Relaxed structures: P4/mmm NbIr(101) on C2/m HgCdO2(11-1)

5 cells of NbIr(101) on 3 of HgCdO2(11-1), with [1-2-1] along [011]; the film is strained by +4.1% and −3.0% in the plane and −0.5% along its normal. The learned potential PET-MAD placed the film on the substrate, for up to three pairs of terminations. DFT then relaxed up to 6 Å on each side of the interface, with the rest of the substrate held and the rest of the film rigid, and the same atoms of each slab alone.

The interface (24 Cd, 24 Hg, 30 Ir, 30 Nb and 48 O atoms), relaxed in r2SCAN+rVV10:
156
Lattice="3.1272 6.6349 0 -7.2888 6.6349 0 0 0 48" pbc="T T F"
O -5.101 5.25 6.818
O -1.629 5.25 6.818
O 1.843 5.25 6.818
Hg -5.25 7.175 7.19
Hg -1.778 7.175 7.19
Hg 1.694 7.175 7.19
Cd -3.352 3.952 7.317
Cd 0.12 3.952 7.317
Cd -3.696 10.587 7.317
O -1.594 2.471 7.624
O -5.411 9.106 7.624
O -1.939 9.106 7.624
O -3.344 4.143 9.59
O 0.128 4.143 9.59
O -3.689 10.778 9.59
Cd -1.611 2.713 9.986
Cd -5.427 9.348 9.986
Cd -1.955 9.348 9.986
Hg -3.518 6.043 10.06
Hg -0.046 6.043 10.06
Hg -3.863 12.678 10.06
O 0.124 1.307 10.527
O -3.693 7.942 10.527
O -0.221 7.942 10.527
O -1.609 3.066 12.261
O -5.426 9.7 12.261
O -1.954 9.7 12.261
Cd 0.129 1.651 12.825
Hg -5.252 4.968 12.825
Hg -1.779 4.968 12.825
Hg 1.692 4.968 12.825
Cd -3.688 8.286 12.825
Cd -0.216 8.286 12.825
O -5.422 6.871 13.388
O -1.95 6.871 13.388
O 1.522 6.871 13.388
O 0.136 2.072 15.094
O -3.681 8.707 15.094
O -0.209 8.707 15.094
Hg -3.507 3.974 15.657
Hg -0.035 3.974 15.657
Cd -5.415 7.292 15.657
Cd -1.943 7.292 15.657
Cd 1.529 7.292 15.657
Hg -3.852 10.609 15.657
O -3.677 5.877 16.221
O -0.205 5.877 16.221
O -4.022 12.512 16.221
O -5.408 7.713 17.927
O -1.936 7.713 17.927
O 1.536 7.713 17.927
Hg -1.762 2.981 18.49
Cd -3.671 6.298 18.49
Cd -0.198 6.298 18.49
Hg -5.579 9.616 18.49
Hg -2.107 9.616 18.49
Cd -4.015 12.933 18.49
O -1.933 4.883 19.053
O 1.539 4.883 19.053
O -2.277 11.518 19.053
O -7.136 6.72 20.759
O -3.664 6.72 20.759
O -0.192 6.72 20.759
Hg -0.017 1.987 21.322
Cd -5.398 5.305 21.322
Cd -1.926 5.305 21.322
Cd 1.546 5.305 21.322
Hg -3.834 8.622 21.322
Hg -0.362 8.622 21.322
O -3.66 3.89 21.886
O -0.188 3.89 21.886
O -4.005 10.525 21.886
O -5.267 5.699 23.593
O -1.944 5.735 23.589
O 1.524 5.736 23.578
Cd -3.578 4.269 24.111
Cd -0.221 4.295 24.124
Cd -3.946 11.008 24.063
Hg -5.471 7.572 24.214
Hg -2.027 7.642 24.212
Hg 1.325 7.59 24.255
O -5.677 9.502 24.651
O -2.151 9.582 24.779
O -1.967 2.842 24.911
O -3.91 11.598 26.213
O -0.284 4.676 26.326
Cd 1.641 3.755 26.665
Hg -3.244 6.928 26.897
Cd -2.45 10.186 26.912
Hg -0.072 0.382 27.096
Cd -1.433 3.008 27.147
Hg -0.364 6.763 27.178
O -3.621 3.445 27.866
O -5.226 5.741 28.316
O -4.679 9.021 28.582
O 1.785 4.931 28.733
Nb -0.304 8.715 29.439
Nb -4.936 7.253 29.534
Nb -4.065 4.581 29.59
Ir -0.512 1.422 29.665
Nb 1.187 3.305 29.773
Nb 0.505 6.106 29.802
Ir -2.984 9.351 29.831
Ir -1.362 4.07 29.901
Ir -2.2 6.674 29.875
Ir -3.792 12.037 29.888
Ir -5.091 5.888 31.92
Ir -5.907 8.517 31.927
Ir -1.185 9.833 31.92
Nb -1.537 2.511 31.98
Ir 0.508 4.556 32.019
Nb 2.484 6.55 32.028
Ir -0.322 7.214 31.985
Nb -4.004 10.556 32.036
Nb -2.359 5.199 32.102
Nb -3.184 7.864 32.056
Nb 0.169 2.962 34.305
Ir -2.643 3.625 34.305
Ir 2.149 4.952 34.305
Nb -0.663 5.616 34.305
Ir -3.475 6.279 34.305
Nb -6.287 6.943 34.305
Ir 1.317 7.606 34.305
Nb -1.495 8.27 34.305
Ir -4.308 8.933 34.305
Nb -2.328 10.924 34.305
Ir -0.116 1.441 36.587
Ir -0.948 4.095 36.587
Nb -3.76 4.758 36.587
Nb 1.032 6.085 36.587
Ir -1.781 6.749 36.587
Nb -4.593 7.412 36.587
Nb 0.199 8.739 36.587
Ir -2.613 9.403 36.587
Nb -5.425 10.066 36.587
Ir -3.445 12.057 36.587
Nb -1.136 2.52 38.896
Ir 0.773 4.559 38.905
Nb -1.968 5.174 38.896
Ir -4.852 5.886 38.905
Nb 2.823 6.501 38.896
Ir -0.06 7.213 38.905
Nb -2.801 7.828 38.896
Ir -5.684 8.54 38.905
Ir -0.892 9.867 38.905
Nb -3.633 10.482 38.896
Ir -0.383 1.289 41.138
Nb 1.563 3.39 41.145
Ir -1.215 3.943 41.138
Nb -4.061 4.717 41.145
Nb 0.73 6.044 41.145
Ir -2.047 6.597 41.138
Nb -4.894 7.371 41.145
Nb -0.102 8.698 41.145
Ir -2.88 9.251 41.138
Ir -3.712 11.905 41.138

The strained slab of P4/mmm NbIr(101) alone (30 Ir and 30 Nb atoms), relaxed in r2SCAN+rVV10:
60
Lattice="3.1272 6.6349 0 -7.2888 6.6349 0 0 0 25.6" pbc="T T F"
Nb 0.738 3.044 7.088
Nb -0.094 5.697 7.088
Nb -5.718 7.026 7.088
Nb -0.926 8.352 7.087
Nb -1.759 11.007 7.087
Ir -2.148 3.774 7.202
Ir -2.979 6.428 7.203
Ir 1.811 7.755 7.202
Ir -3.811 9.082 7.204
Ir -4.645 11.736 7.203
Ir 0.685 4.5 9.319
Ir -4.939 5.827 9.318
Ir -0.148 7.154 9.318
Ir -5.771 8.481 9.319
Ir -0.98 9.808 9.318
Nb -1.326 2.569 9.43
Nb -2.159 5.222 9.431
Nb 2.633 6.551 9.431
Nb -2.991 7.876 9.431
Nb -3.824 10.531 9.431
Nb 0.382 2.933 11.658
Ir -2.43 3.596 11.658
Nb -0.45 5.587 11.658
Ir -3.262 6.25 11.658
Nb -6.074 6.914 11.658
Ir 1.53 7.577 11.658
Nb -1.282 8.241 11.658
Ir -4.094 8.904 11.658
Nb -2.115 10.895 11.658
Ir -4.927 11.558 11.658
Ir 0.097 1.411 13.94
Ir -0.735 4.065 13.94
Nb -3.547 4.729 13.94
Nb 1.245 6.056 13.94
Ir -1.567 6.719 13.94
Nb -4.38 7.383 13.94
Nb 0.412 8.71 13.94
Ir -2.4 9.373 13.94
Nb -5.212 10.037 13.94
Ir -3.232 12.027 13.94
Nb -0.923 2.49 16.25
Nb -1.755 5.144 16.25
Nb 3.037 6.471 16.25
Nb -2.588 7.798 16.25
Nb -3.42 10.452 16.25
Ir 0.986 4.53 16.258
Ir -4.639 5.857 16.258
Ir 0.153 7.183 16.258
Ir -5.471 8.511 16.258
Ir -0.679 9.838 16.258
Ir -0.169 1.26 18.491
Ir -1.002 3.914 18.491
Nb -3.848 4.688 18.499
Nb 0.944 6.015 18.499
Ir -1.834 6.568 18.491
Nb -4.681 7.342 18.499
Nb 0.111 8.669 18.499
Ir -2.666 9.222 18.491
Nb -5.513 9.996 18.499
Ir -3.499 11.876 18.491
